Relaxed structures from a DFT study of these cases:
- the reaction Ga* + 3 F* + 3 Hhfac(g) → Ga vacancy + Ga(hfac)3(g) + 3 HF(g) at a top Ga atom (originally bonded to 5 F) on GaF3(01-12) at its fivefold site
- the vacancy left by removing a top Ga atom (originally bonded to 5 F) and 3 F on GaF3(01-12) at its fivefold site
- the etch reaction GaF3(s) + 3 Hhfac(g) → Ga(hfac)3(g) + 3 HF(g) of bulk GaF3 (R-3c)
- the reaction Ga(hfac)2* + F* + Hhfac(g) → Ga(hfac)3* + HF(g) at a top Ga atom (originally bonded to 5 F) on GaF3(01-12) at its fivefold site
- the reaction Ga* + 3 F* → Ga vacancy + GaF3(g) at a top Ga atom (originally bonded to 5 F) on GaF3(01-12) at its fivefold site
- the reaction Ga(hfac)3* → Ga vacancy + Ga(hfac)3(g) at a top Ga atom (originally bonded to 5 F) on GaF3(01-12) at its fivefold site
- a top Ga atom (originally bonded to 5 F) carrying 3 hfac (the surface has 3 F fewer) on GaF3(01-12) at its fivefold site
- a top Ga atom (originally bonded to 5 F) carrying 2 hfac (the surface has 2 F fewer) on GaF3(01-12) at its fivefold site

They can include metastable forms and reference structures, such as a clean host or a free molecule. Learned potentials proposed many of the starting structures, and made any amorphous part.

A slab (C15F159Ga48H3O6), relaxed in r2SCAN+rVV10 with the first 56 atoms held:
231
Lattice="14.2072 0 0 0.9766 14.1736 0 0 0 30" pbc="T T F"
F 6.819 0.623 6
F 13.922 0.623 6
F 3.511 4.167 6.001
F 10.614 4.166 6
F 7.306 7.71 6
F 14.411 7.71 6
F 3.999 11.253 6
F 11.103 11.253 6
F 2.131 0.551 7.268
F 9.235 0.551 7.268
F 4.355 1.89 7.332
F 11.459 1.89 7.331
F 5.927 4.095 7.269
F 13.031 4.095 7.268
F 1.047 5.433 7.332
F 8.151 5.433 7.331
F 2.62 7.638 7.269
F 9.723 7.638 7.268
F 4.843 8.977 7.332
F 11.947 8.977 7.331
F 6.415 11.182 7.269
F 13.519 11.181 7.269
F 1.536 12.52 7.332
F 8.639 12.52 7.331
Ga 0.254 0.226 7.605
Ga 7.357 0.226 7.605
Ga 4.05 3.77 7.606
Ga 11.153 3.77 7.605
Ga 0.742 7.313 7.606
Ga 7.846 7.313 7.605
Ga 4.538 10.857 7.606
Ga 11.642 10.857 7.605
Ga 3.792 0.278 8.02
Ga 10.896 0.278 8.02
Ga 0.484 3.821 8.02
Ga 7.588 3.821 8.02
Ga 4.28 7.365 8.02
Ga 11.384 7.365 8.02
Ga 0.973 10.908 8.02
Ga 8.076 10.908 8.02
F 7.137 2.047 8.249
F 14.241 2.047 8.249
F 2.252 3.317 8.225
F 9.355 3.317 8.225
F 3.829 5.591 8.25
F 10.933 5.591 8.249
F 6.048 6.86 8.226
F 13.151 6.86 8.225
F 7.626 9.134 8.249
F 14.729 9.134 8.25
F 2.74 10.403 8.226
F 9.844 10.403 8.225
F 4.318 12.678 8.249
F 11.421 12.678 8.249
F 6.536 13.947 8.225
F 13.639 13.947 8.225
F 4.581 3.44 9.462
F 11.673 3.421 9.458
F 1.229 7.029 9.509
F 8.344 6.976 9.457
F 5.073 10.545 9.471
F 12.142 10.557 9.496
F 1.77 14.088 9.465
F 8.86 14.08 9.468
F 3.429 0.88 9.716
F 10.526 0.857 9.721
F 7.21 4.418 9.713
F 14.284 4.412 9.696
F 3.917 7.971 9.708
F 10.954 7.973 9.684
F 7.727 11.521 9.71
F 14.834 11.532 9.706
F 2.467 4.419 10.835
F 11.895 5.754 10.84
F 13.309 7.963 10.775
F 1.572 9.35 10.812
F 5.777 0.897 10.865
F 12.88 0.872 10.861
F 1.008 2.249 10.914
F 8.122 2.244 10.882
F 9.561 4.409 10.853
F 4.833 5.781 10.89
F 6.232 7.95 10.862
F 8.598 9.318 10.884
F 10.083 11.521 10.929
F 2.99 11.55 10.872
F 5.322 12.883 10.907
F 12.403 12.855 10.943
Ga 0.476 0.447 11.217
Ga 7.58 0.466 11.218
Ga 4.265 4.018 11.203
Ga 11.369 3.99 11.202
Ga 8.042 7.545 11.201
Ga 4.77 11.098 11.23
Ga 0.923 7.61 11.32
Ga 11.889 11.064 11.297
Ga 0.705 4.046 11.443
Ga 11.618 7.542 11.415
Ga 4.037 0.483 11.485
Ga 11.139 0.458 11.489
Ga 7.82 4.014 11.478
Ga 4.481 7.558 11.486
Ga 1.242 11.065 11.47
Ga 8.328 11.107 11.466
F 9.791 7.088 11.749
F 2.235 0.068 11.847
F 10.838 2.291 11.842
F 6.013 3.591 11.833
F 13.11 3.584 11.84
F 14.592 5.826 11.814
F 2.723 7.102 11.827
F 11.306 9.344 11.837
F 13.652 10.637 11.806
F 6.523 10.678 11.819
F 0.946 12.909 11.84
F 8.019 12.938 11.841
F 9.321 0.064 11.851
F 3.744 2.316 11.855
F 7.525 5.834 11.854
F 4.245 9.391 11.864
F 0.112 1.055 12.991
F 7.201 1.133 12.985
F 10.968 4.625 12.983
F 3.893 4.678 12.989
F 7.563 8.158 12.968
F 14.769 8.193 12.952
F 4.452 11.719 13.029
F 11.621 11.597 13.109
F 11.696 0.172 13.247
F 8.391 3.712 13.249
F 1.3 3.825 13.217
F 12.128 7.098 13.184
F 1.857 10.769 13.212
F 8.864 10.751 13.213
F 4.585 0.183 13.258
F 4.955 7.226 13.303
F 9.945 8.193 14.028
F 6.293 4.598 14.355
F 12.432 9.344 14.372
F 13.958 11.606 14.414
F 6.816 11.669 14.405
F 9.167 13.104 14.408
F 2.496 1.003 14.51
F 9.589 1.071 14.47
F 11.931 2.44 14.541
F 13.337 4.556 14.45
F 5.346 9.477 14.532
F 4.819 2.493 14.558
F 8.669 6.047 14.582
Ga 8.23 7.838 14.631
F 2.058 13.022 14.569
Ga 0.688 0.636 14.672
Ga 7.796 0.717 14.658
Ga 11.533 4.223 14.66
Ga 4.495 4.29 14.654
Ga 5.029 11.326 14.721
F 1.073 6.181 14.931
Ga 11.592 7.781 14.866
Ga 12.201 11.203 14.874
Ga 0.912 4.298 15.015
F 2.934 7.862 14.984
Ga 8.632 11.349 15.033
Ga 11.385 0.639 15.106
Ga 4.294 0.679 15.118
Ga 8.05 4.242 15.088
Ga 1.485 11.16 15.055
F 0.537 2.395 15.234
Ga 4.778 7.76 15.155
F 1.004 9.337 15.324
F 10.422 10.811 15.319
F 6.158 0.264 15.382
F 13.259 0.262 15.428
F 7.61 2.393 15.423
F 9.907 3.859 15.438
F 2.783 3.993 15.356
F 11.483 5.938 15.38
F 6.619 7.384 15.444
F 8.138 9.489 15.405
F 3.383 10.808 15.385
F 4.828 13.015 15.448
F 11.923 12.995 15.354
F 4.498 5.893 15.574
Ga 1.385 7.667 16.143
F 10.797 8.161 16.393
O 12.81 10.488 16.575
F 3.966 1.246 16.741
F 11.007 1.17 16.726
F 7.585 4.766 16.687
O 13.693 7.584 16.652
F 5.953 10.94 16.738
F 1.271 11.65 16.733
F 8.361 11.941 16.657
O 0.424 4.32 16.829
O 4.431 8.388 16.935
O 2.335 6.289 17.253
F 1.081 1.362 17.677
F 6.899 9.196 17.676
C 4.539 9.37 17.729
C 12.332 10.14 17.669
C 1.045 3.731 17.772
C 13.183 7.804 17.828
O 1.604 8.725 17.795
C 5.905 10.048 17.812
F 11.199 12.229 17.788
F 13.357 2.322 17.929
C 2.713 5.466 18.115
F 12.519 5.555 18.097
C 0.432 2.4 18.253
F 5.033 5.965 18.26
C 12.605 8.933 18.34
C 2.176 4.202 18.4
F 10.127 10.458 18.442
C 11.32 11.059 18.393
C 3.559 9.901 18.536
C 2.223 9.494 18.558
C 13.115 6.566 18.737
F 6.095 10.777 18.894
C 3.915 5.905 18.987
F 14.359 6.172 19.073
H 2.616 3.617 19.193
H 3.851 10.66 19.243
H 12.177 8.847 19.327
F 14.639 10.879 19.302
F 3.677 7.124 19.498
F 0.556 2.258 19.577
C 1.36 10.023 19.731
F 11.728 11.27 19.656
F 12.452 6.774 19.876
F 4.134 5.075 20.01
F 0.742 8.987 20.318
F 2.092 10.641 20.662

A slab (C15F159Ga48H3O6), relaxed in r2SCAN+rVV10 with the first 56 atoms held:
231
Lattice="14.2072 0 0 0.9766 14.1736 0 0 0 30" pbc="T T F"
F 6.819 0.623 6
F 13.922 0.623 6
F 3.511 4.167 6.001
F 10.614 4.166 6
F 7.306 7.71 6
F 14.411 7.71 6
F 3.999 11.253 6
F 11.103 11.253 6
F 2.131 0.551 7.268
F 9.235 0.551 7.268
F 4.355 1.89 7.332
F 11.459 1.89 7.331
F 5.927 4.095 7.269
F 13.031 4.095 7.268
F 1.047 5.433 7.332
F 8.151 5.433 7.331
F 2.62 7.638 7.269
F 9.723 7.638 7.268
F 4.843 8.977 7.332
F 11.947 8.977 7.331
F 6.415 11.182 7.269
F 13.519 11.181 7.269
F 1.536 12.52 7.332
F 8.639 12.52 7.331
Ga 0.254 0.226 7.605
Ga 7.357 0.226 7.605
Ga 4.05 3.77 7.606
Ga 11.153 3.77 7.605
Ga 0.742 7.313 7.606
Ga 7.846 7.313 7.605
Ga 4.538 10.857 7.606
Ga 11.642 10.857 7.605
Ga 3.792 0.278 8.02
Ga 10.896 0.278 8.02
Ga 0.484 3.821 8.02
Ga 7.588 3.821 8.02
Ga 4.28 7.365 8.02
Ga 11.384 7.365 8.02
Ga 0.973 10.908 8.02
Ga 8.076 10.908 8.02
F 7.137 2.047 8.249
F 14.241 2.047 8.249
F 2.252 3.317 8.225
F 9.355 3.317 8.225
F 3.829 5.591 8.25
F 10.933 5.591 8.249
F 6.048 6.86 8.226
F 13.151 6.86 8.225
F 7.626 9.134 8.249
F 14.729 9.134 8.25
F 2.74 10.403 8.226
F 9.844 10.403 8.225
F 4.318 12.678 8.249
F 11.421 12.678 8.249
F 6.536 13.947 8.225
F 13.639 13.947 8.225
F 4.579 3.44 9.465
F 11.675 3.423 9.459
F 1.233 7.03 9.503
F 8.351 6.969 9.456
F 5.08 10.533 9.461
F 12.134 10.557 9.495
F 1.77 14.099 9.468
F 8.855 14.077 9.471
F 3.436 0.875 9.721
F 10.527 0.858 9.721
F 7.214 4.417 9.714
F 14.295 4.407 9.701
F 3.921 7.975 9.707
F 10.943 7.967 9.684
F 7.723 11.519 9.712
F 14.823 11.544 9.697
F 2.473 4.421 10.849
F 11.892 5.758 10.839
F 13.307 7.973 10.758
F 1.57 9.36 10.793
F 2.987 11.55 10.847
F 5.777 0.886 10.881
F 12.88 0.88 10.863
F 8.12 2.234 10.885
F 1.018 2.26 10.931
F 9.565 4.409 10.854
F 4.832 5.778 10.897
F 6.237 7.944 10.871
F 8.595 9.32 10.865
F 10.073 11.519 10.932
F 5.322 12.876 10.9
F 12.402 12.857 10.937
Ga 0.477 0.459 11.223
Ga 7.582 0.456 11.225
Ga 4.269 4.011 11.211
Ga 11.375 3.99 11.205
Ga 8.052 7.543 11.194
Ga 4.763 11.095 11.208
Ga 0.923 7.621 11.31
Ga 11.881 11.069 11.296
Ga 11.625 7.547 11.412
Ga 4.036 0.473 11.497
Ga 11.141 0.458 11.491
Ga 7.826 4.008 11.477
Ga 0.711 4.057 11.461
Ga 4.479 7.557 11.482
Ga 1.233 11.075 11.453
Ga 8.321 11.098 11.473
F 2.233 0.066 11.849
F 9.324 0.055 11.849
F 10.841 2.291 11.843
F 6.018 3.586 11.83
F 13.116 3.588 11.844
F 14.584 5.841 11.802
F 2.721 7.108 11.824
F 9.8 7.112 11.784
F 11.297 9.346 11.831
F 13.644 10.64 11.791
F 6.512 10.678 11.821
F 0.942 12.917 11.828
F 3.752 2.306 11.865
F 7.537 5.832 11.857
F 4.251 9.392 11.868
F 8.021 12.926 11.854
F 14.766 8.21 12.935
F 0.113 1.079 12.995
F 7.2 1.104 12.998
F 10.981 4.625 12.983
F 3.908 4.655 13.004
F 7.618 8.181 12.954
F 4.429 11.717 13.004
F 11.592 11.614 13.1
F 11.702 0.164 13.249
F 8.398 3.679 13.24
F 1.307 3.89 13.244
F 12.15 7.098 13.177
F 8.831 10.727 13.231
F 1.857 10.777 13.183
F 4.565 0.137 13.273
F 4.952 7.237 13.295
F 9.998 8.2 14.158
F 12.457 9.374 14.289
F 13.941 11.639 14.34
F 9.585 1.033 14.443
F 6.295 4.524 14.373
F 13.359 4.587 14.443
F 2.498 0.986 14.531
F 11.951 2.442 14.534
F 8.748 5.996 14.512
F 6.773 11.594 14.455
F 2.038 13.052 14.517
F 9.14 13.061 14.478
F 4.804 2.436 14.57
Ga 8.264 7.778 14.605
Ga 0.678 0.672 14.684
Ga 7.794 0.687 14.673
Ga 4.488 4.225 14.668
Ga 11.556 4.227 14.66
F 5.371 9.463 14.706
Ga 4.977 11.3 14.682
Ga 11.684 7.798 14.863
Ga 12.194 11.205 14.856
Ga 1.449 11.193 15.01
Ga 4.284 0.627 15.145
Ga 11.381 0.638 15.105
Ga 8.076 4.217 15.077
Ga 0.926 4.378 15.053
F 1.094 6.272 15.052
F 3.029 7.928 15.063
Ga 8.61 11.281 15.069
Ga 4.851 7.663 15.169
F 0.556 2.429 15.256
F 6.667 7.193 15.277
F 1.028 9.358 15.302
F 10.412 10.786 15.317
F 6.151 0.245 15.395
F 13.254 0.281 15.442
F 7.634 2.367 15.435
F 9.934 3.834 15.43
F 2.77 3.975 15.39
F 11.505 5.943 15.379
F 8.111 9.401 15.443
F 3.344 10.815 15.357
F 11.911 12.989 15.377
F 4.84 12.951 15.497
F 4.475 5.819 15.576
Ga 1.56 7.804 16.273
F 11.246 8.193 16.506
O 12.876 10.489 16.499
F 10.968 1.189 16.709
F 7.646 4.789 16.667
F 1.235 11.743 16.667
F 8.213 11.829 16.676
F 3.953 1.189 16.767
O 0.377 4.39 16.846
O 14.026 7.802 17.045
O 4.835 8.019 17.005
O 2.331 6.371 17.366
O 2.194 9.118 17.644
C 12.695 10.461 17.733
F 0.988 1.473 17.82
C 0.936 3.838 17.846
F 7.37 7.988 17.757
C 5.188 8.956 17.785
F 13.245 2.424 17.907
F 10.906 11.985 17.892
F 12.919 12.771 18.093
C 13.572 8.177 18.186
C 2.965 9.904 18.228
C 0.294 2.517 18.322
C 2.606 5.57 18.287
C 4.374 9.959 18.257
C 6.591 8.841 18.423
C 12.126 11.74 18.382
C 2.019 4.324 18.546
F 7.197 10.026 18.483
C 12.972 9.36 18.555
F 4.928 5.743 18.656
F 13.418 5.916 18.868
H 4.814 10.695 18.917
F 2.764 12.133 19.043
C 3.749 5.986 19.242
F 1.004 10.877 19.225
C 2.329 10.888 19.246
C 13.726 7.138 19.312
H 2.378 3.759 19.392
F 3.672 7.29 19.528
H 12.698 9.458 19.592
F 0.32 2.414 19.654
F 0.806 7.116 19.731
F 6.457 8.376 19.676
F 12.032 11.637 19.711
F 3.714 5.314 20.396
F 12.968 7.391 20.378
F 2.716 10.516 20.485

A slab (C15F159Ga48H3O6), relaxed in r2SCAN+rVV10 with the first 56 atoms held:
231
Lattice="14.2072 0 0 0.9766 14.1736 0 0 0 30" pbc="T T F"
F 6.819 0.623 6
F 13.922 0.623 6
F 3.511 4.167 6.001
F 10.614 4.166 6
F 7.306 7.71 6
F 14.411 7.71 6
F 3.999 11.253 6
F 11.103 11.253 6
F 2.131 0.551 7.268
F 9.235 0.551 7.268
F 4.355 1.89 7.332
F 11.459 1.89 7.331
F 5.927 4.095 7.269
F 13.031 4.095 7.268
F 1.047 5.433 7.332
F 8.151 5.433 7.331
F 2.62 7.638 7.269
F 9.723 7.638 7.268
F 4.843 8.977 7.332
F 11.947 8.977 7.331
F 6.415 11.182 7.269
F 13.519 11.181 7.269
F 1.536 12.52 7.332
F 8.639 12.52 7.331
Ga 0.254 0.226 7.605
Ga 7.357 0.226 7.605
Ga 4.05 3.77 7.606
Ga 11.153 3.77 7.605
Ga 0.742 7.313 7.606
Ga 7.846 7.313 7.605
Ga 4.538 10.857 7.606
Ga 11.642 10.857 7.605
Ga 3.792 0.278 8.02
Ga 10.896 0.278 8.02
Ga 0.484 3.821 8.02
Ga 7.588 3.821 8.02
Ga 4.28 7.365 8.02
Ga 11.384 7.365 8.02
Ga 0.973 10.908 8.02
Ga 8.076 10.908 8.02
F 7.137 2.047 8.249
F 14.241 2.047 8.249
F 2.252 3.317 8.225
F 9.355 3.317 8.225
F 3.829 5.591 8.25
F 10.933 5.591 8.249
F 6.048 6.86 8.226
F 13.151 6.86 8.225
F 7.626 9.134 8.249
F 14.729 9.134 8.25
F 2.74 10.403 8.226
F 9.844 10.403 8.225
F 4.318 12.678 8.249
F 11.421 12.678 8.249
F 6.536 13.947 8.225
F 13.639 13.947 8.225
F 4.579 3.444 9.467
F 11.679 3.405 9.454
F 1.241 7.026 9.503
F 8.316 6.998 9.474
F 5.079 10.538 9.464
F 12.137 10.569 9.5
F 1.768 14.096 9.469
F 8.857 14.078 9.47
F 10.529 0.843 9.728
F 3.433 0.878 9.719
F 7.212 4.413 9.71
F 14.296 4.407 9.701
F 3.926 7.965 9.716
F 10.933 7.997 9.661
F 7.732 11.511 9.717
F 14.822 11.542 9.699
F 13.309 7.942 10.726
F 2.478 4.424 10.849
F 11.915 5.733 10.798
F 1.572 9.357 10.794
F 2.982 11.552 10.843
F 5.774 0.899 10.876
F 12.876 0.869 10.867
F 8.129 2.233 10.873
F 1.015 2.255 10.93
F 9.576 4.393 10.851
F 4.832 5.785 10.91
F 6.228 7.962 10.896
F 8.6 9.317 10.936
F 5.319 12.885 10.902
F 10.085 11.512 10.958
F 12.393 12.842 11
Ga 0.476 0.454 11.223
Ga 7.578 0.465 11.222
Ga 4.276 4.017 11.213
Ga 11.382 3.981 11.197
Ga 8.033 7.538 11.25
Ga 4.76 11.1 11.21
Ga 0.921 7.617 11.305
Ga 11.886 11.05 11.315
Ga 11.615 7.519 11.355
Ga 4.036 0.483 11.495
Ga 11.136 0.459 11.5
Ga 7.829 4.004 11.466
Ga 0.718 4.054 11.456
Ga 4.481 7.564 11.506
Ga 1.237 11.072 11.454
Ga 8.317 11.108 11.48
F 9.802 7.024 11.684
F 2.233 0.069 11.85
F 6.021 3.571 11.825
F 13.122 3.583 11.847
F 7.509 5.806 11.844
F 14.593 5.834 11.81
F 2.719 7.121 11.844
F 11.354 9.316 11.815
F 13.653 10.64 11.801
F 6.504 10.691 11.829
F 0.944 12.914 11.834
F 8.01 12.946 11.841
F 9.319 0.062 11.86
F 3.746 2.314 11.865
F 10.848 2.292 11.854
F 4.238 9.404 11.875
F 14.719 8.215 12.917
F 0.105 1.07 12.997
F 7.198 1.13 12.995
F 11.009 4.636 12.99
F 3.917 4.672 13.006
F 7.587 8.096 13.019
F 4.391 11.74 12.996
F 12.071 7.067 13.131
F 8.434 3.668 13.221
F 1.325 3.874 13.237
F 1.831 10.775 13.199
F 8.838 10.846 13.239
F 11.599 11.466 13.177
F 4.572 0.163 13.276
F 11.699 0.168 13.258
F 4.96 7.254 13.329
F 9.923 8.42 13.726
F 6.33 4.566 14.327
F 9.593 1.088 14.436
F 13.386 4.587 14.431
F 8.797 6.028 14.36
F 13.879 11.481 14.431
F 6.733 11.715 14.395
F 2.487 0.962 14.513
F 11.97 2.445 14.55
F 1.981 13.025 14.541
F 9.146 13.136 14.532
F 4.809 2.478 14.574
Ga 0.67 0.654 14.683
Ga 7.794 0.768 14.68
Ga 11.602 4.232 14.656
Ga 4.531 4.277 14.667
Ga 11.295 7.69 14.716
Ga 8.38 7.848 14.707
F 12.309 9.173 14.736
F 5.372 9.516 14.695
Ga 4.958 11.342 14.672
Ga 8.12 4.306 15.017
Ga 0.959 4.358 15.041
F 1.104 6.26 15.03
Ga 1.438 11.142 15.037
Ga 12.127 11.181 14.97
Ga 11.371 0.646 15.106
Ga 4.28 0.662 15.14
F 3.081 7.898 15.103
Ga 8.536 11.372 15.064
F 0.574 2.421 15.245
Ga 4.925 7.708 15.205
F 1.034 9.298 15.293
F 8.014 9.544 15.329
F 6.151 0.324 15.409
F 7.665 2.451 15.432
F 9.986 3.92 15.439
F 2.804 4.021 15.385
F 11.626 5.998 15.426
F 6.746 7.26 15.355
F 3.339 10.824 15.367
F 10.335 10.811 15.406
F 11.902 12.999 15.357
F 13.243 0.29 15.453
F 4.817 12.987 15.504
F 4.566 5.845 15.617
F 9.897 7.757 15.989
Ga 1.552 7.743 16.246
F 7.718 4.895 16.607
F 10.953 1.181 16.715
O 12.741 10.597 16.697
F 1.228 11.677 16.699
F 8.098 11.884 16.677
F 3.919 1.236 16.753
O 0.396 4.364 16.83
O 13.972 7.798 17.009
O 4.872 8.147 17.035
O 2.343 6.31 17.337
O 2.134 8.994 17.636
F 7.429 8.51 17.74
C 12.189 10.192 17.744
F 0.971 1.424 17.777
C 0.96 3.791 17.818
C 5.114 9.093 17.844
F 10.939 12.216 17.77
F 13.248 2.41 17.887
C 13.4 8.025 18.124
C 2.645 5.502 18.242
C 0.303 2.478 18.29
C 2.806 9.824 18.276
C 4.2 9.998 18.345
C 12.495 9.021 18.45
C 11.107 11.073 18.415
C 2.059 4.256 18.506
F 4.974 5.742 18.531
C 6.51 9.097 18.505
F 9.944 10.411 18.458
F 6.917 10.33 18.801
F 13.438 5.772 18.856
H 4.562 10.75 19.032
F 14.915 10.573 19.15
C 3.811 5.919 19.167
H 2.432 3.679 19.337
C 13.701 7.022 19.259
C 2.021 10.667 19.312
F 2.383 11.949 19.28
H 12.014 8.928 19.412
F 3.696 7.208 19.505
F 0.339 2.366 19.622
F 0.799 7.094 19.584
F 6.431 8.397 19.653
F 11.472 11.348 19.678
F 3.843 5.203 20.295
F 13.001 7.245 20.37
F 2.313 10.188 20.542

A slab (C15F159Ga48H3O6), relaxed in r2SCAN+rVV10 with the first 56 atoms held:
231
Lattice="14.2072 0 0 0.9766 14.1736 0 0 0 30" pbc="T T F"
F 6.819 0.623 6
F 13.922 0.623 6
F 3.511 4.167 6.001
F 10.614 4.166 6
F 7.306 7.71 6
F 14.411 7.71 6
F 3.999 11.253 6
F 11.103 11.253 6
F 2.131 0.551 7.268
F 9.235 0.551 7.268
F 4.355 1.89 7.332
F 11.459 1.89 7.331
F 5.927 4.095 7.269
F 13.031 4.095 7.268
F 1.047 5.433 7.332
F 8.151 5.433 7.331
F 2.62 7.638 7.269
F 9.723 7.638 7.268
F 4.843 8.977 7.332
F 11.947 8.977 7.331
F 6.415 11.182 7.269
F 13.519 11.181 7.269
F 1.536 12.52 7.332
F 8.639 12.52 7.331
Ga 0.254 0.226 7.605
Ga 7.357 0.226 7.605
Ga 4.05 3.77 7.606
Ga 11.153 3.77 7.605
Ga 0.742 7.313 7.606
Ga 7.846 7.313 7.605
Ga 4.538 10.857 7.606
Ga 11.642 10.857 7.605
Ga 3.792 0.278 8.02
Ga 10.896 0.278 8.02
Ga 0.484 3.821 8.02
Ga 7.588 3.821 8.02
Ga 4.28 7.365 8.02
Ga 11.384 7.365 8.02
Ga 0.973 10.908 8.02
Ga 8.076 10.908 8.02
F 7.137 2.047 8.249
F 14.241 2.047 8.249
F 2.252 3.317 8.225
F 9.355 3.317 8.225
F 3.829 5.591 8.25
F 10.933 5.591 8.249
F 6.048 6.86 8.226
F 13.151 6.86 8.225
F 7.626 9.134 8.249
F 14.729 9.134 8.25
F 2.74 10.403 8.226
F 9.844 10.403 8.225
F 4.318 12.678 8.249
F 11.421 12.678 8.249
F 6.536 13.947 8.225
F 13.639 13.947 8.225
F 4.579 3.444 9.466
F 11.677 3.404 9.455
F 1.239 7.026 9.503
F 8.313 6.999 9.475
F 5.08 10.538 9.463
F 12.139 10.566 9.496
F 1.768 14.097 9.469
F 8.856 14.078 9.47
F 10.532 0.842 9.73
F 3.433 0.877 9.72
F 7.212 4.412 9.71
F 14.296 4.406 9.701
F 3.924 7.967 9.714
F 10.931 7.998 9.66
F 7.733 11.509 9.718
F 14.823 11.544 9.698
F 13.307 7.942 10.726
F 2.476 4.423 10.849
F 11.912 5.731 10.797
F 1.572 9.357 10.791
F 2.985 11.553 10.84
F 5.775 0.898 10.878
F 12.876 0.867 10.872
F 8.128 2.232 10.874
F 1.015 2.255 10.929
F 9.575 4.389 10.853
F 4.829 5.785 10.91
F 6.226 7.961 10.897
F 8.6 9.315 10.939
F 5.321 12.885 10.901
F 10.085 11.511 10.955
F 12.396 12.842 10.992
Ga 0.477 0.454 11.224
Ga 7.579 0.463 11.223
Ga 4.274 4.016 11.213
Ga 11.381 3.978 11.199
Ga 4.762 11.1 11.209
Ga 8.031 7.537 11.253
Ga 0.919 7.617 11.305
Ga 11.888 11.049 11.308
Ga 11.612 7.519 11.353
Ga 4.036 0.482 11.496
Ga 11.137 0.455 11.505
Ga 7.828 4.003 11.468
Ga 0.717 4.053 11.457
Ga 4.478 7.565 11.504
Ga 1.239 11.072 11.451
Ga 8.319 11.106 11.482
F 9.799 7.022 11.682
F 6.019 3.571 11.827
F 13.121 3.582 11.847
F 7.507 5.806 11.846
F 14.592 5.834 11.811
F 2.716 7.121 11.841
F 11.353 9.318 11.814
F 13.654 10.637 11.794
F 6.506 10.691 11.831
F 0.945 12.914 11.834
F 8.012 12.943 11.841
F 2.233 0.069 11.851
F 9.32 0.06 11.861
F 3.745 2.313 11.865
F 10.85 2.287 11.858
F 4.239 9.405 11.874
F 14.72 8.216 12.918
F 0.106 1.074 12.997
F 7.202 1.128 12.996
F 11.007 4.629 12.992
F 3.913 4.67 13.006
F 7.58 8.095 13.024
F 4.401 11.74 12.996
F 12.068 7.062 13.125
F 8.427 3.669 13.224
F 1.32 3.87 13.239
F 1.846 10.774 13.19
F 8.841 10.838 13.242
F 11.602 11.486 13.164
F 4.571 0.162 13.276
F 11.692 0.154 13.268
F 4.95 7.252 13.327
F 9.913 8.411 13.724
F 6.322 4.568 14.336
F 13.382 4.585 14.437
F 8.784 6.028 14.37
F 13.898 11.516 14.385
F 6.745 11.703 14.413
F 2.49 0.974 14.52
F 9.598 1.08 14.451
F 1.998 13.035 14.525
F 9.154 13.131 14.513
F 11.967 2.439 14.554
F 4.813 2.475 14.57
Ga 0.673 0.662 14.683
Ga 7.798 0.76 14.681
Ga 11.597 4.226 14.661
Ga 4.523 4.272 14.667
Ga 11.294 7.692 14.709
Ga 8.373 7.847 14.713
F 12.307 9.177 14.687
F 5.372 9.511 14.703
Ga 4.966 11.341 14.672
Ga 12.154 11.178 14.943
Ga 8.113 4.3 15.023
Ga 0.955 4.361 15.043
F 1.122 6.255 15.021
Ga 1.446 11.163 15.023
Ga 11.376 0.635 15.119
Ga 4.284 0.661 15.141
F 3.058 7.914 15.101
Ga 8.564 11.367 15.07
Ga 4.905 7.704 15.198
F 0.568 2.424 15.254
F 1.024 9.325 15.289
F 6.155 0.314 15.407
F 7.662 2.445 15.43
F 9.981 3.915 15.441
F 2.801 4.01 15.387
F 11.612 5.996 15.414
F 6.73 7.268 15.358
F 8.027 9.542 15.352
F 3.343 10.828 15.36
F 10.368 10.809 15.396
F 11.907 12.984 15.4
F 13.25 0.282 15.452
F 4.821 12.987 15.503
F 4.543 5.846 15.612
F 9.902 7.759 15.989
Ga 1.521 7.76 16.238
F 7.711 4.888 16.614
O 12.862 10.586 16.62
F 10.966 1.182 16.725
F 1.245 11.704 16.686
F 8.144 11.904 16.678
F 3.935 1.236 16.756
O 0.401 4.381 16.837
O 13.912 7.735 16.929
O 4.808 8.13 17.028
O 2.316 6.351 17.367
O 2.033 9.016 17.672
F 1.004 1.43 17.781
C 0.972 3.799 17.816
F 7.347 8.411 17.765
C 5.056 9.078 17.832
C 12.501 10.341 17.791
F 13.271 2.399 17.872
C 13.278 7.966 18.011
F 10.653 11.783 18.041
C 0.322 2.481 18.284
C 2.637 5.526 18.25
F 12.669 5.702 18.313
C 2.748 9.838 18.281
C 4.146 9.986 18.331
C 12.634 9.112 18.45
F 12.624 12.602 18.418
C 2.074 4.265 18.497
C 6.456 9.092 18.483
F 4.964 5.8 18.561
C 11.86 11.521 18.555
F 6.903 10.335 18.661
C 13.184 6.754 18.961
H 4.522 10.74 19.009
C 3.792 5.948 19.188
F 14.906 10.701 19.183
H 2.46 3.683 19.319
C 2.019 10.726 19.322
F 2.441 11.988 19.276
F 14.419 6.42 19.383
H 12.204 9.062 19.437
F 3.65 7.231 19.541
F 0.349 2.374 19.617
F 6.37 8.503 19.69
F 11.715 11.264 19.86
F 12.438 6.972 20.044
F 3.827 5.219 20.307
F 2.304 10.24 20.55
